Relaxed point defects in Ba2HfO4 (I4/mmm)

Each is one defect in a periodic cell, named by the atoms that it adds and removes. Nearby atoms may have rearranged, and its site needn't be the most stable one. Unless it was free, the lattice is the bulk crystal's, which may come from another functional.

O in place of one Hf atom (Ba18Hf8O37, charge -2), loosely relaxed in r2SCAN:
63
Lattice="-6.2493 -6.2493 -6.7413 -6.2493 6.2493 -6.7413 6.2493 -6.2493 -6.7413" pbc="T T T"
O -6.259 -6.228 -17.768
O -8.345 -4.115 -15.563
Ba -2.114 -10.223 -15.482
O -4.153 -8.302 -15.525
Ba -2.092 -6.239 -15.461
O -4.129 -4.166 -15.533
Ba -2.113 -2.228 -15.508
Ba -6.24 -2.121 -15.488
Ba -6.233 -6.246 -15.323
Hf 0.006 -8.313 -13.474
Hf 0.01 -4.199 -13.453
Hf -8.337 -4.148 -13.47
O -6.234 -4.139 -13.477
O -8.291 -2.088 -13.479
O -4.098 -2.073 -13.466
Hf -4.153 -8.327 -13.419
O -2.094 -8.259 -13.422
O -4.166 -6.242 -13.436
Hf -4.143 -4.159 -13.422
O -2.084 -4.22 -13.428
O -6.165 -0.009 -13.391
Ba -1.867 -10.557 -11.569
Ba -10.591 -1.884 -11.588
Ba -1.859 -1.923 -11.554
Ba -2.061 -6.247 -11.46
Ba -6.24 -2.099 -11.493
O -3.895 0.006 -11.464
O 0.043 -8.311 -11.375
O -8.274 -4.15 -11.395
O -8.31 0.008 -11.391
O 0.026 -4.274 -11.348
O -4.256 -4.213 -11.345
O -6.28 -1.969 -8.867
O -1.877 -6.27 -8.84
O 2.006 -6.268 -8.846
O -2.063 -2.098 -8.829
Ba -4.117 -0.004 -8.754
O -6.275 2.034 -8.845
Ba 0.007 -4.136 -8.742
Ba -4.284 -4.235 -8.62
Ba -4.239 4.183 -8.615
O 4.227 -6.121 -7.02
O -4.009 -6.256 -6.879
Hf -2.061 -6.251 -6.753
Hf 2.062 -6.247 -6.79
O -2.029 -4.167 -6.759
O -6.253 -4.009 -6.818
O -4.145 -2.053 -6.775
O -4.137 2.015 -6.76
O 2.12 -4.164 -6.729
Hf -2.092 -2.112 -6.742
O 0.009 -2.1 -6.719
O -6.214 -0.005 -6.725
O -2.068 -0.004 -6.725
O -6.161 3.985 -6.654
Ba -4.386 -4.385 -4.89
Ba -0.035 0.002 -4.831
Ba 0.003 -4.152 -4.748
O -2.029 -2.099 -4.658
Ba -4.15 -0.007 -4.75
O 1.987 -2.026 -4.596
O -0.511 0.135 -2.303
O -0.696 -0.285 -0.902

O in place of one Hf atom (Ba18Hf8O37, charge -4), loosely relaxed in r2SCAN:
63
Lattice="-6.2493 -6.2493 -6.7413 -6.2493 6.2493 -6.7413 6.2493 -6.2493 -6.7413" pbc="T T T"
O -6.243 -6.248 -17.72
O -4.179 -4.174 -15.57
Ba -2.1 -6.252 -15.47
Ba -6.262 -2.092 -15.471
Ba -1.885 -10.607 -15.336
Ba -1.913 -1.919 -15.339
O -2.09 -8.303 -13.495
O -4.123 -6.25 -13.502
O -2.091 -4.199 -13.496
O -6.254 -4.115 -13.512
Hf -4.135 -4.127 -13.482
O -8.315 -2.087 -13.468
O -4.192 -2.085 -13.495
Hf -4.185 -0.002 -13.457
Hf -0.005 -8.312 -13.446
Hf -0.007 -4.188 -13.446
O -10.259 0.002 -13.38
Hf -8.315 0 -13.447
O -0.003 -10.25 -13.347
O -0.007 -2.252 -13.332
O -2.249 -0.003 -13.319
Ba -1.916 -10.578 -11.543
Ba -2.139 -6.251 -11.456
Ba -6.245 -2.121 -11.462
Ba -10.596 -1.901 -11.548
Ba -1.92 -1.924 -11.543
O -4.183 -4.16 -11.414
O -0.015 -8.178 -11.344
O -0.014 -4.329 -11.343
O -8.203 -0.003 -11.345
O -4.328 -0.001 -11.345
O -6.021 -6.204 -9.554
O 2.12 -6.254 -8.83
O -2.084 -6.244 -8.824
O -6.238 -2.108 -8.827
O -2.095 -2.095 -8.816
O 2.065 -2.072 -8.829
O -6.25 2.113 -8.827
O -2.084 2.082 -8.819
Ba -0.01 -4.161 -8.728
Ba -4.165 0 -8.723
Ba -4.346 -4.337 -8.583
Ba -0.004 0 -8.593
Ba -4.377 4.367 -8.58
O -0.002 -6.252 -6.801
O 2.058 -4.168 -6.754
O -0.005 -2.135 -6.775
O -6.264 -0.001 -6.811
O -2.135 -0.001 -6.78
O -2.062 -4.162 -6.716
Hf -2.124 -2.121 -6.734
Hf 2.116 -2.126 -6.745
O -4.167 -2.042 -6.717
O -4.17 2.041 -6.729
Hf -2.127 2.121 -6.74
Ba -0.018 -0.003 -5.106
Ba -4.353 -4.353 -4.81
Ba 0.009 -4.132 -4.722
O 2.055 -2.086 -4.674
O -2.037 -2.026 -4.654
Ba -4.133 0.002 -4.724
O -2.05 2.031 -4.661
O -0.135 -0.027 -1.395

O in place of one Hf atom (Ba18Hf8O37, charge -6), loosely relaxed in r2SCAN:
63
Lattice="-6.2493 -6.2493 -6.7413 -6.2493 6.2493 -6.7413 6.2493 -6.2493 -6.7413" pbc="T T T"
O -5.612 -6.174 -17.796
O -4.095 -4.09 -15.613
Ba -2.081 -6.257 -15.528
O -8.313 -3.744 -15.547
Ba -6.22 -2.094 -15.541
Ba -10.538 -1.905 -15.435
Ba -1.873 -1.871 -15.393
O -4.088 -6.252 -13.562
O -6.221 -4.162 -13.571
Hf -8.332 -4.124 -13.558
Hf -4.113 -4.146 -13.554
Hf -4.107 -8.367 -13.543
O -2.058 -8.292 -13.53
O -2.062 -4.229 -13.54
O -4.182 -2.094 -13.5
O -8.265 -2.072 -13.362
O -2.228 -0.013 -13.412
Ba -6.238 -6.257 -11.721
Ba -1.785 -10.62 -11.57
Ba -2.072 -6.26 -11.556
Ba -1.916 -1.983 -11.555
Ba -10.515 -1.919 -11.639
O -4.187 -8.267 -11.458
O -4.17 -4.207 -11.458
Ba -6.243 -2.135 -11.524
O -4.666 -0.006 -11.517
O 0.086 -8.229 -11.435
O 0.052 -4.287 -11.424
O -8.163 0.011 -11.412
O -2.093 -0.038 -10.142
O -2.077 -6.264 -8.928
O 2.184 -6.254 -8.91
O -6.268 -2.06 -8.909
O 2.129 -2.133 -8.873
Ba -4.14 0.017 -8.885
O -6.251 2.086 -8.899
Ba 0.043 -4.171 -8.798
O -2.053 -2.539 -8.816
Ba -4.279 -4.361 -8.692
Ba 4.38 -4.392 -8.662
Ba 0.003 -0.009 -8.733
O 0.006 -6.262 -7.068
O -3.975 -6.256 -6.853
O -2.092 -0.004 -6.909
Hf -2.031 -6.254 -6.771
Hf 2.061 -6.253 -6.757
O 2.067 -4.165 -6.764
O -6.186 -4.026 -6.801
Hf -6.213 -2.072 -6.803
Hf -2.073 -2.127 -6.836
O 0.03 -2.098 -6.825
O -4.13 -2.013 -6.835
O -6.289 0 -6.811
O -4.137 2.017 -6.809
Hf -6.219 2.073 -6.787
O -6.222 4.028 -6.751
O -2.008 -4.187 -6.64
Ba -4.202 -4.253 -4.88
Ba 0.016 -4.114 -4.782
Ba -4.085 0.004 -4.817
O -2.042 -2.01 -4.726
O -2.022 1.985 -4.711
O -0.025 -0.012 -2.546

O in place of one Hf atom (Ba18Hf8O37, charge -1, atomic moments summing to 0.9 μB), loosely relaxed in r2SCAN:
63
Lattice="-6.2493 -6.2493 -6.7413 -6.2493 6.2493 -6.7413 6.2493 -6.2493 -6.7413" pbc="T T T"
O -8.351 -4.119 -15.559
Ba -2.111 -10.253 -15.483
O -4.141 -8.331 -15.54
Ba -2.119 -6.252 -15.487
O -4.156 -4.171 -15.542
Ba -2.162 -2.267 -15.511
Ba -6.254 -2.122 -15.494
Hf 0 -8.304 -13.48
Hf -8.344 -4.139 -13.465
O -6.243 -4.146 -13.47
O -8.277 -2.083 -13.471
O -4.1 -2.076 -13.471
Hf -4.15 -8.331 -13.432
O -2.096 -8.239 -13.447
O -4.196 -6.249 -13.433
Hf -4.16 -4.175 -13.429
O -2.096 -4.232 -13.449
O -6.16 0.006 -13.403
Ba -1.887 -10.552 -11.557
Ba -10.617 -1.879 -11.599
Ba -2.066 -6.247 -11.466
Ba -6.252 -2.093 -11.489
Ba -1.923 -1.974 -11.515
O -3.901 -0.004 -11.476
O 0.023 -8.276 -11.381
O -8.264 -4.178 -11.381
O 0.021 -4.163 -11.394
O -8.319 0.008 -11.403
O -4.24 -4.2 -11.345
O -0.036 -0.012 -11.057
O -6.265 -1.97 -8.868
O -6.265 2.029 -8.859
O 2.079 -6.258 -8.832
O -1.881 -6.25 -8.845
Ba -0.002 -4.123 -8.752
O -2.097 -2.117 -8.816
Ba -4.122 0.004 -8.756
Ba -4.188 4.162 -8.652
Ba -4.233 -4.184 -8.623
Ba 0.004 -0.005 -8.608
O 4.361 -6.26 -7.033
O -4.018 -6.268 -6.903
Hf 2.033 -6.254 -6.785
Hf -2.078 -6.249 -6.761
O -6.271 -3.991 -6.811
O -6.284 4.042 -6.783
O -2.046 -4.163 -6.738
O 2.169 -4.181 -6.736
Hf -2.1 -2.106 -6.728
O 0.009 -2.108 -6.728
O -4.15 -2.044 -6.746
O -6.211 0.032 -6.737
O -2.081 0.006 -6.728
Hf -6.253 2.041 -6.749
O -4.158 2.093 -6.738
Ba -4.391 -4.379 -4.891
Ba -0.002 -4.152 -4.751
Ba -0.037 -0.005 -4.814
Ba -4.152 0.004 -4.748
O -2.022 -2.068 -4.645
O 2.011 -2.042 -4.608
O -0.413 -0.043 -2.121
O -0.525 -0.15 -0.708

O in place of one Hf atom (Ba18Hf8O37, charge -3, atomic moments summing to 0.9 μB), loosely relaxed in r2SCAN:
63
Lattice="-6.2493 -6.2493 -6.7413 -6.2493 6.2493 -6.7413 6.2493 -6.2493 -6.7413" pbc="T T T"
O -4.2 -4.199 -15.557
Ba -6.284 -2.082 -15.452
Ba -2.087 -6.281 -15.448
Ba -2.17 -2.168 -15.386
O -2.092 -8.309 -13.474
O -4.165 -6.255 -13.459
O -6.257 -4.17 -13.465
O -2.106 -4.219 -13.468
O -8.317 -2.09 -13.467
O -4.214 -2.105 -13.465
Hf -8.328 0.009 -13.452
Hf -4.176 -0.009 -13.451
O 0.011 -10.286 -13.377
Hf 0.006 -8.328 -13.447
O -0.004 -6.251 -13.438
Hf -4.17 -4.167 -13.442
Hf -0.012 -4.173 -13.445
O -0.014 -2.215 -13.376
O -10.284 0.013 -13.392
O -6.252 -0.002 -13.426
O -2.219 -0.012 -13.388
Ba -1.982 -1.974 -11.579
Ba -2.099 -6.26 -11.452
Ba -10.505 -1.992 -11.548
O -8.328 -4.167 -11.383
O -4.119 -4.113 -11.392
Ba -6.263 -2.094 -11.45
O -0.005 -8.254 -11.336
O -0.004 -4.245 -11.334
O -8.271 -0.001 -11.334
O -4.238 0.003 -11.334
O -0.003 0.003 -11.038
O -5.741 -5.745 -9.236
O 2.017 -6.28 -8.813
O -2.02 -6.225 -8.814
O -2.051 -2.053 -8.816
O -6.225 -2.035 -8.811
O 2.019 -2.028 -8.817
O -6.276 2.03 -8.81
O -2.039 2.029 -8.816
Ba 0.028 -4.166 -8.711
Ba -4.168 0.033 -8.707
Ba 4.433 -4.436 -8.575
Ba -4.085 -4.082 -8.644
Ba -0.002 -0.003 -8.592
Ba -4.435 4.431 -8.577
O 2.06 -4.16 -6.73
O -2.038 -4.145 -6.725
Hf -2.084 -2.083 -6.7
O 0.002 -2.079 -6.715
Hf 2.111 -2.115 -6.734
O -4.148 -2.029 -6.728
O -2.088 0.004 -6.717
O -4.164 2.056 -6.722
Hf -2.117 2.115 -6.732
Ba -0.002 0.003 -4.913
Ba -4.272 -4.273 -4.838
Ba 4.248 -4.255 -4.806
Ba 0.01 -4.156 -4.708
O -2.143 -2.139 -4.65
Ba -4.156 0.01 -4.709
O 2.082 -2.086 -4.643
O -0.51 -0.509 -2.495

O in place of one Hf atom (Ba18Hf8O37, charge -5, atomic moments summing to 0.9 μB), loosely relaxed in r2SCAN:
63
Lattice="-6.2493 -6.2493 -6.7413 -6.2493 6.2493 -6.7413 6.2493 -6.2493 -6.7413" pbc="T T T"
O -6.015 -6.208 -17.873
O -4.172 -8.293 -15.631
O -4.169 -4.206 -15.632
Ba -2.043 -6.258 -15.524
O -8.368 -3.784 -15.544
Ba -6.246 -2.089 -15.534
Ba -1.848 -10.637 -15.421
Ba -6.156 -6.248 -15.384
Ba -10.528 -1.901 -15.432
Ba -1.848 -1.871 -15.42
O -2.054 -8.286 -13.576
O -2.053 -4.221 -13.589
Hf -4.102 -4.142 -13.553
Hf -4.101 -8.365 -13.548
O -4.073 -6.251 -13.513
Hf -8.326 -4.122 -13.541
O -6.219 -4.144 -13.549
O -4.166 -2.096 -13.549
Hf -8.296 -0.002 -13.48
O -2.215 -0.007 -13.474
O -8.283 -2.072 -13.361
Ba -6.224 -6.254 -11.704
Ba -1.871 -10.527 -11.635
Ba -10.542 -1.954 -11.637
Ba -1.909 -2.011 -11.627
O -4.159 -8.31 -11.469
Ba -2.063 -6.254 -11.549
O -4.144 -4.18 -11.47
Ba -6.216 -2.104 -11.527
O -4.509 -0.003 -11.499
O 0.033 -8.246 -11.431
O 0.019 -4.258 -11.43
O -8.188 0.003 -11.385
O -1.859 -0.019 -10.19
O -2.095 -6.263 -8.888
O 2.129 -6.252 -8.922
O -6.201 -2.052 -8.911
Ba -4.036 0.005 -8.879
O -6.188 2.057 -8.909
Ba 0.004 -4.171 -8.793
O -2.122 -2.485 -8.81
Ba -4.271 -4.357 -8.689
O 0.002 -6.259 -6.977
O -2.059 -0.003 -6.913
Hf 2.078 -6.253 -6.799
O 2.079 -4.16 -6.808
O -6.194 -4.024 -6.794
Hf -6.201 -2.067 -6.815
Hf -2.074 -2.131 -6.813
O 0.029 -2.11 -6.812
O -4.128 -2.019 -6.775
O -6.254 -0.002 -6.81
O -4.129 2.018 -6.761
Hf -6.203 2.061 -6.812
O -6.205 4.02 -6.775
O -4.005 -6.252 -6.745
O -2.026 -4.185 -6.63
Ba -4.27 -4.275 -4.891
Ba 0.035 -4.146 -4.787
Ba -4.1 -0.005 -4.809
O -2.043 -2.015 -4.707
O -2.032 1.997 -4.698
O -0.002 -0.007 -2.542

O in place of one Hf atom (Ba18Hf8O37, charge +1, atomic moments summing to 0.8 μB), loosely relaxed in r2SCAN:
63
Lattice="-6.2493 -6.2493 -6.7413 -6.2493 6.2493 -6.7413 6.2493 -6.2493 -6.7413" pbc="T T T"
O -4.142 -8.319 -15.572
O -8.325 -4.171 -15.562
O -4.181 -4.172 -15.561
Ba -2.114 -6.265 -15.496
Ba -10.263 -2.161 -15.497
Ba -2.243 -2.164 -15.497
Ba -6.253 -2.106 -15.504
Ba -2.06 -10.437 -15.371
Ba -6.252 -6.243 -15.383
Hf -4.154 -8.34 -13.484
O -2.094 -8.278 -13.481
Hf -0.002 -8.338 -13.483
O -4.168 -6.241 -13.482
Hf -8.325 -4.165 -13.451
O -6.253 -4.222 -13.465
Hf -4.18 -4.166 -13.45
O -2.078 -4.074 -13.486
O -8.258 -2.094 -13.468
O -4.246 -2.095 -13.468
O -10.299 -0.047 -13.484
O -2.204 -0.049 -13.481
O -0.003 -6.171 -13.446
O -6.251 0.027 -13.441
Ba -1.978 -10.507 -11.604
Ba -2.105 -6.26 -11.492
O -0.002 -3.891 -11.486
Ba -6.252 -2.095 -11.476
Ba -10.429 -2.029 -11.524
Ba -2.077 -2.033 -11.523
O -4.178 -8.296 -11.392
O -0.001 -8.275 -11.395
O -4.197 -4.211 -11.361
O -8.343 0.02 -11.407
O -4.158 0.02 -11.407
O -0.004 -0.025 -11.125
O -2.028 -6.257 -8.852
O 2.025 -6.259 -8.852
Ba -0.003 -4.119 -8.784
O -2.11 -2.069 -8.831
O -6.25 -1.984 -8.842
Ba -4.142 -0.016 -8.754
O -6.252 2.17 -8.825
Ba -4.194 -4.188 -8.63
O -6.254 4.439 -6.943
Hf 2.045 -6.25 -6.77
Hf -2.052 -6.249 -6.769
O -2.073 -4.155 -6.755
O 2.069 -4.156 -6.755
O -6.252 -4.045 -6.795
Hf -6.252 2.013 -6.783
Hf -2.099 -2.09 -6.743
O -4.16 -2.029 -6.739
O -0.002 -2.043 -6.749
O -2.088 0.009 -6.742
O -4.177 2.177 -6.746
Ba -4.278 -4.261 -4.863
Ba -4.149 -0.01 -4.751
Ba -0.003 -0.039 -4.818
Ba -0.002 -4.137 -4.745
O -2.075 -2.045 -4.651
O -2.06 2.039 -4.62
O -0.006 -0.358 -2.016
O -0.009 -0.477 -0.608

Ba in place of one O atom (Ba19Hf9O35, charge +2, atomic moments summing to 0.9 μB), loosely relaxed in r2SCAN:
63
Lattice="-6.2493 -6.2493 -6.7413 -6.2493 6.2493 -6.7413 6.2493 -6.2493 -6.7413" pbc="T T T"
O -8.395 -3.921 -15.65
O -4.054 -8.355 -15.585
O -4.058 -4.141 -15.584
Ba -2.091 -10.382 -15.535
Ba -2.045 -6.25 -15.487
Ba -10.385 -2.079 -15.479
Ba -6.212 -2.073 -15.479
Ba -2.092 -2.118 -15.535
Ba -5.675 -6.248 -15.393
O -6.218 -4.174 -13.568
O 0.003 -10.424 -13.451
Hf -4.15 -8.346 -13.495
O -2.059 -8.264 -13.524
O -4.084 -6.249 -13.464
O -0.031 -6.25 -13.496
Hf -4.149 -4.152 -13.493
O -2.059 -4.234 -13.524
O -8.318 -2.088 -13.474
O -4.106 -2.088 -13.457
O 0.003 -2.076 -13.451
O -10.466 0 -13.379
Hf -4.103 0 -13.407
O -2.009 0.001 -12.996
Ba -2.061 -9.916 -11.599
Ba -2.059 -2.581 -11.597
Ba -2.064 -6.25 -11.505
Ba -10.318 -2.17 -11.538
Ba -6.256 -2.093 -11.535
O -4.179 -8.268 -11.419
O 0.033 -8.253 -11.421
O -4.177 -4.228 -11.418
O 0.035 -4.245 -11.421
O -8.298 0.001 -11.404
O -4.376 0.003 -11.333
Ba -2.011 0 -10.144
O -2.15 -2.328 -8.91
O -2.154 -6.249 -8.82
O -6.271 -2.1 -8.84
O -6.27 2.101 -8.84
O 2.308 -6.25 -8.739
Ba -4.135 -4.174 -8.737
Ba 0.036 -4.179 -8.736
Ba -4.612 -0.002 -8.672
O -2.019 0 -7.138
Hf -2.06 -2.061 -6.857
Hf -2.06 2.059 -6.855
O 0.036 -6.25 -6.799
Hf -6.216 -2.09 -6.757
O 0.031 -2.076 -6.83
O -4.155 -2.044 -6.786
O -4.155 2.043 -6.788
Hf -6.216 2.088 -6.759
Hf -2.059 -6.25 -6.743
O -2.068 -4.161 -6.732
O 2.142 -4.16 -6.72
Ba -0.004 -4.157 -4.793
Ba -4.07 -4.082 -4.797
O -2.072 -1.962 -4.758
Ba -4.13 0 -4.752
Ba -0.008 -0.001 -4.791
O -2.075 1.964 -4.756
O -0.148 -0.002 -2.045
Hf -0.019 -0.001 -0.092

Ba in place of one O atom (Ba19Hf9O35, charge +4), loosely relaxed in r2SCAN:
63
Lattice="-6.2493 -6.2493 -6.7413 -6.2493 6.2493 -6.7413 6.2493 -6.2493 -6.7413" pbc="T T T"
O -8.289 -4.033 -15.7
Ba -2.1 -10.355 -15.551
O -4.138 -8.314 -15.611
O -4.136 -4.184 -15.608
Ba -2.058 -6.25 -15.496
Ba -10.378 -2.088 -15.49
Ba -2.1 -2.144 -15.55
Ba -6.197 -2.044 -15.468
Ba -5.763 -6.248 -15.332
O -2.064 -8.264 -13.555
Hf -8.303 -4.194 -13.591
O -6.219 -4.202 -13.562
O -2.065 -4.236 -13.555
O -4.121 -6.249 -13.491
O -0.031 -6.25 -13.456
Hf -4.156 -4.152 -13.51
O -8.311 -2.093 -13.518
O -4.09 -2.088 -13.461
O -0.001 -10.453 -13.372
O -0.001 -2.047 -13.372
Hf -4.095 0 -13.407
O -10.5 -0.001 -13.33
O -1.951 -0.002 -12.893
Ba -2.09 -9.866 -11.6
Ba -2.093 -2.635 -11.601
Ba -10.256 -2.197 -11.557
Ba -6.244 -6.249 -11.533
Ba -2.07 -6.249 -11.51
Ba -6.253 -2.106 -11.527
O -4.163 -8.27 -11.438
O 0.038 -8.293 -11.412
O -4.165 -4.226 -11.436
O 0.039 -4.206 -11.412
O -8.3 0.002 -11.419
O -4.344 0 -11.299
Ba -2.148 0.002 -10.164
O -2.039 -2.216 -8.959
O -2.173 -6.252 -8.816
O -6.261 -2.138 -8.819
O -6.264 2.135 -8.819
O 2.351 -6.248 -8.71
Ba -4.128 -4.164 -8.748
Ba 0.053 -4.207 -8.726
Ba -4.664 0 -8.618
O -2.038 0 -7.083
O 0.055 -6.249 -6.786
O -2.063 -4.156 -6.778
O -4.149 -2.059 -6.815
Hf -2.053 -2.056 -6.849
Hf 2.093 -2.096 -6.771
O 0.031 -2.047 -6.821
O -4.15 2.058 -6.815
Hf -2.049 -6.249 -6.748
O 2.161 -4.161 -6.719
Hf -6.215 -2.101 -6.743
Hf -6.216 2.1 -6.743
Ba -4.006 -4.051 -4.814
Ba -0.003 -4.143 -4.786
O -2.09 -2.008 -4.768
O -2.091 2.01 -4.768
Ba -4.122 0 -4.747
O -0.141 -0.002 -2.091
Hf -0.019 -0.001 -0.175

Ba in place of one O atom (Ba19Hf9O35, charge -2), loosely relaxed in r2SCAN:
63
Lattice="-6.2493 -6.2493 -6.7413 -6.2493 6.2493 -6.7413 6.2493 -6.2493 -6.7413" pbc="T T T"
O -6.211 -6.154 -18.103
O -4.355 -8.08 -15.522
O -8.328 -4.167 -15.533
O -4.097 -4.166 -15.526
Ba -2.012 -6.278 -15.441
Ba -6.22 -6.204 -15.407
Ba -10.364 -2.106 -15.44
Ba -6.218 -2.129 -15.406
Ba -2.013 -2.056 -15.443
Hf -4.134 -8.341 -13.485
O -2.034 -8.342 -13.494
O -6.194 -4.167 -13.536
O -4.109 -6.248 -13.385
O 0.038 -6.242 -13.39
Hf -8.303 -4.168 -13.417
Hf -4.124 -4.167 -13.444
O -2.035 -4.165 -13.405
Hf 0.063 -4.167 -13.36
O -8.32 -2.071 -13.409
O -4.113 -2.085 -13.381
O 0.043 -2.09 -13.388
Hf -12.44 -0.037 -13.433
Hf -8.268 -0.014 -13.427
O -6.225 0 -13.381
Ba -2.066 -10.417 -11.471
Ba -10.375 -1.642 -11.481
O 0.036 -8.425 -11.362
Ba -6.237 -6.222 -11.383
Ba -2.1 -6.234 -11.448
O -7.998 -4.173 -11.441
O -4.148 -4.168 -11.354
Ba -6.238 -2.12 -11.383
Ba -2.099 -2.102 -11.447
O -4.074 0.094 -11.388
O -0.051 -4.161 -11.284
O -8.297 0.093 -11.35
Ba 2.431 -4.17 -9.918
O 1.907 -6.509 -8.779
O -6.023 -6.396 -8.757
O -2.039 -6.3 -8.772
O -2.04 -2.037 -8.774
O -6.018 -1.942 -8.759
Ba -4.03 -4.167 -8.743
Ba -4.114 0.022 -8.699
O -6.163 2.083 -8.732
Ba -0.341 -4.167 -8.625
Ba -7.544 -4.167 -8.518
O 2.028 -4.166 -6.878
O 4.216 -6.241 -6.753
O -4.108 -6.194 -6.683
Hf 2.116 -6.243 -6.743
O -2.055 -4.167 -6.715
O -4.108 -2.139 -6.681
Hf -2.02 -2.07 -6.687
Hf -6.192 -2.048 -6.694
O -2.07 -0.015 -6.67
O 0.023 -2.083 -6.637
O -4.115 2.079 -6.592
Ba -4.115 -4.168 -4.724
Ba 0.062 -4.166 -4.687
Ba -4.132 -0.434 -4.742
O -2.052 -2.174 -4.608
O 2.173 -2.173 -4.648

Ba in place of one O atom (Ba19Hf9O35, charge +3, atomic moments summing to 0.3 μB), loosely relaxed in r2SCAN:
63
Lattice="-6.2493 -6.2493 -6.7413 -6.2493 6.2493 -6.7413 6.2493 -6.2493 -6.7413" pbc="T T T"
O -8.295 -4 -15.69
O -4.112 -8.327 -15.587
O -4.112 -4.172 -15.587
Ba -2.095 -10.374 -15.54
Ba -2.075 -6.25 -15.487
Ba -10.378 -2.076 -15.485
Ba -2.095 -2.125 -15.54
Ba -6.198 -2.049 -15.469
Ba -5.76 -6.249 -15.325
O -2.061 -8.271 -13.538
O -0.037 -6.25 -13.461
O -4.1 -6.249 -13.462
O -6.218 -4.189 -13.545
O -2.062 -4.228 -13.538
Hf -4.152 -4.15 -13.496
O -8.313 -2.094 -13.503
O -4.101 -2.088 -13.459
O 0.001 -10.434 -13.426
O 0.001 -2.066 -13.428
O -10.462 0 -13.394
Hf -4.096 0 -13.414
O -2.005 -0.002 -12.998
Ba -2.065 -9.913 -11.615
Ba -2.065 -2.587 -11.616
Ba -2.065 -6.249 -11.505
Ba -10.298 -2.155 -11.547
Ba -6.257 -2.096 -11.533
O -4.152 -8.284 -11.421
O 0.039 -8.295 -11.417
O -4.153 -4.213 -11.421
O 0.041 -4.205 -11.418
O -8.302 0.001 -11.414
O -4.335 0 -11.31
Ba -2.097 0.001 -10.116
O -2.047 -2.249 -8.949
O -2.134 -6.251 -8.825
O -6.275 -2.115 -8.831
O -6.278 2.113 -8.832
O 2.302 -6.249 -8.736
Ba -4.129 -4.174 -8.743
Ba 0.051 -4.201 -8.728
Ba -4.68 -0.001 -8.657
O -2.039 0 -7.096
Hf -2.053 -6.249 -6.753
O 0.045 -6.249 -6.78
O -2.063 -4.155 -6.763
Hf -6.216 -2.097 -6.75
O -4.152 -2.055 -6.818
Hf -2.059 -2.058 -6.846
O 0.032 -2.061 -6.804
Hf 2.097 -2.099 -6.754
Hf -6.216 2.096 -6.751
O -4.152 2.054 -6.819
Hf -2.059 2.058 -6.846
O 2.149 -4.161 -6.717
Ba -0.008 -4.154 -4.791
Ba -4.048 -4.094 -4.806
O -2.082 -1.986 -4.764
Ba -4.125 0 -4.757
Ba -0.001 0 -4.782
O -2.083 1.987 -4.764
O -0.135 -0.001 -2.058
Hf -0.014 -0.001 -0.111

Ba in place of one O atom (Ba19Hf9O35, charge +1, atomic moments summing to 1.3 μB), relaxed in r2SCAN:
63
Lattice="-6.2493 -6.2493 -6.7413 -6.2493 6.2493 -6.7413 6.2493 -6.2493 -6.7413" pbc="T T T"
Ba -6.26 -4.266 -16.776
O -3.922 -4.098 -15.644
Ba -2.095 -6.295 -15.485
Ba -2.087 -2.123 -15.476
O -6.262 -4.131 -13.852
O -4.208 -6.285 -13.585
Hf -4.208 -4.188 -13.593
O -2.102 -4.196 -13.468
Hf -0.013 -4.221 -13.495
O -8.326 -2.093 -13.53
O -4.2 -2.093 -13.526
Hf -8.358 -0.038 -13.483
Hf -4.168 -0.038 -13.482
O -2.099 -8.391 -13.429
Hf -0.013 -8.397 -13.403
O -0.013 -2.081 -13.447
O -10.444 -0.023 -13.411
O -2.081 -0.023 -13.412
O -0.014 -10.502 -13.078
Ba -2.124 -6.246 -11.537
O -8.229 -4.21 -11.495
O -4.296 -4.213 -11.495
Ba -2.138 -2.182 -11.499
Ba -6.264 -2.132 -11.499
O -0.015 -4.335 -11.431
O -8.267 -0.034 -11.411
O -4.258 -0.034 -11.41
O -0.013 -8.17 -11.323
O -2.352 2.149 -8.904
O -6.261 -6.158 -8.78
O -2.135 -6.234 -8.832
O 2.107 -6.235 -8.831
Ba -4.159 -4.172 -8.782
Ba -0.013 -4.195 -8.803
Ba 4.132 -4.171 -8.781
O -2.209 -2.229 -8.833
O 2.182 -2.23 -8.832
Ba -0.013 -0.678 -8.782
O -6.263 2.092 -8.842
Ba -0.014 -7.84 -8.69
O -6.264 -2.31 -8.748
Ba -4.181 -0.044 -8.744
Ba -4.188 4.126 -8.736
Hf -2.068 2.062 -6.852
O -2.049 -4.2 -6.771
O 2.022 -4.2 -6.77
O -0.013 -2.199 -6.756
Hf -2.11 -2.102 -6.762
Hf 2.083 -2.102 -6.762
O -6.261 -0.066 -6.827
O -2.067 -0.035 -6.842
O -0.013 -6.225 -6.73
O -4.177 -2.141 -6.689
O -4.173 2.053 -6.727
Ba -3.721 -4.187 -4.861
Ba 3.693 -4.188 -4.86
Ba -0.013 -4.199 -4.773
Ba -4.152 0.003 -4.795
Ba -0.013 0 -4.808
Ba -4.137 4.067 -4.756
O -2.025 -2.077 -4.679
O 2 -2.077 -4.68
Hf -0.013 -0.013 -0.08
